Relaxed surfaces of Pd2Ca2Ge (Cmce)

Miller indices refer to the conventional cell with roughly a = 5.7 Å, b = 9.9 Å, c = 7.5 Å. A slab's termination, or an adsorbate's site, needn't be the most stable one. Unless it was free, the lattice is the bulk crystal's, which may come from another functional.

A (010) slab (12 Ca, 6 Ge and 12 Pd atoms), relaxed in r2SCAN+rVV10:
30
Lattice="5.684 0 0 0 7.7328 0 0 0 27.8314" pbc="T T F"
Ca 2.842 4.358 7.608
Ca 0 7.241 7.608
Pd 1.421 1.933 8.587
Pd 4.263 1.933 8.587
Ge 0 3.955 8.862
Ge 2.842 7.644 8.862
Pd 1.421 5.8 9.813
Pd 4.263 5.8 9.813
Ca 0 0.698 10.804
Ca 2.842 3.169 10.804
Ca 0 4.607 12.284
Ca 2.842 6.992 12.284
Pd 1.421 1.933 13.186
Pd 4.263 1.933 13.186
Ge 0 0 13.916
Ge 2.842 3.866 13.916
Pd 1.421 5.8 14.645
Pd 4.263 5.8 14.645
Ca 2.842 0.741 15.547
Ca 0 3.126 15.547
Ca 2.842 4.564 17.027
Ca 0 7.035 17.027
Pd 1.421 1.933 18.019
Pd 4.263 1.933 18.019
Ge 2.842 0.088 18.97
Ge 0 3.778 18.97
Pd 1.421 5.8 19.245
Pd 4.263 5.8 19.245
Ca 0 0.492 20.223
Ca 2.842 3.375 20.223

A (021) slab (24 Ca, 12 Ge and 24 Pd atoms), relaxed in r2SCAN+rVV10:
60
Lattice="9.5302 0 0 -3.3901 10.8508 0 0 0 27.2374" pbc="T T F"
Ge 6.128 10.831 7.789
Ca 2.741 9.8 7.9
Ca 4.443 4.35 7.995
Ca 0.299 3.03 8.486
Ca -1.402 8.533 8.471
Pd 7.754 0.99 9.141
Pd 5.247 9.021 9.158
Pd 6.952 3.713 9.274
Pd 6.135 6.347 9.286
Ge 5.422 1.71 9.529
Ge 3.712 7.096 9.488
Pd 1.371 7.899 9.828
Pd 3.112 2.46 9.91
Pd 2.246 5.164 9.875
Pd 0.556 10.577 9.863
Ca -0.735 5.74 10.611
Ca 0.97 0.293 10.65
Ca 4.865 4.492 11.329
Ca 3.163 9.928 11.29
Ge 1.351 3.404 11.405
Ge -0.072 8.907 11.633
Ca 7.722 2.421 11.836
Ca 5.998 7.821 11.862
Ca 2.1 6.606 12.518
Ca 3.787 1.188 12.552
Pd -0.03 4.446 13.24
Pd -0.905 7.158 13.222
Pd -1.761 9.864 13.236
Pd 0.794 1.759 13.254
Ge 7.106 5.198 13.619
Ge 5.411 10.623 13.619
Pd 6.443 0.532 14.001
Pd 5.587 3.237 14.015
Pd 4.712 5.949 13.997
Pd 3.888 8.636 13.983
Ca 2.582 3.789 14.719
Ca 0.895 9.208 14.686
Ca 8.214 2.574 15.376
Ca 6.49 7.975 15.401
Ge 4.754 1.488 15.604
Ge 3.331 6.992 15.832
Ca 1.519 0.467 15.948
Ca -0.183 5.904 15.909
Ca 5.417 4.656 16.627
Ca 3.712 10.102 16.587
Pd 1.57 7.935 17.327
Pd 3.311 2.496 17.409
Pd 2.436 5.231 17.362
Pd 0.736 10.669 17.374
Ge 0.97 3.299 17.749
Ge -0.74 8.686 17.708
Pd 8.077 4.048 17.951
Pd 7.26 6.682 17.963
Pd 8.965 1.374 18.08
Pd 6.458 9.405 18.097
Ca 6.084 1.862 18.766
Ca 4.383 7.366 18.751
Ca 0.239 6.046 19.242
Ca 1.941 0.595 19.337
Ge 4.694 10.415 19.448

A (131) slab (16 Ca, 8 Ge and 16 Pd atoms), relaxed in r2SCAN+rVV10:
40
Lattice="9.5302 0 0 -4.5794 8.4341 0 0 0 24.2975" pbc="T T F"
Pd 7.829 0.023 7.765
Pd 3.941 1.421 7.844
Ca -0.12 5.013 7.923
Ca 5.243 6.256 7.947
Ca 1.004 1.31 8.394
Ge 3.361 3.741 8.371
Ge 0.861 7.945 8.429
Ca 6.485 2.556 8.456
Pd 2.391 5.992 8.783
Pd -1.535 7.407 8.85
Pd -2.318 5.014 10.047
Pd 1.58 3.654 10.127
Ca 3.766 1.402 10.636
Ca 3.164 8.432 10.582
Ge -3.043 7.353 10.825
Ge -0.765 3.212 10.852
Ca 4.273 4.913 11.123
Ca 0.279 6.316 11.123
Pd 0.767 1.256 11.397
Pd 6.437 2.666 11.535
Pd 4.891 7.315 12.763
Pd 5.61 0.292 12.901
Ca 1.518 3.665 13.174
Ca -2.475 5.068 13.174
Ge 2.562 6.769 13.445
Ge 4.841 2.628 13.473
Ca 2.611 0.145 13.662
Ca 8.164 1.549 13.716
Pd 0.218 6.327 14.17
Pd 4.115 4.967 14.25
Pd 3.332 2.574 15.448
Pd -0.593 3.989 15.514
Ca 4.843 7.425 15.842
Ca 5.373 0.237 15.904
Ge 0.936 2.036 15.868
Ge -1.563 6.241 15.927
Ca 6.085 3.726 16.351
Ca 1.918 4.968 16.375
Pd 2.436 0.126 16.454
Pd 8.078 1.524 16.533
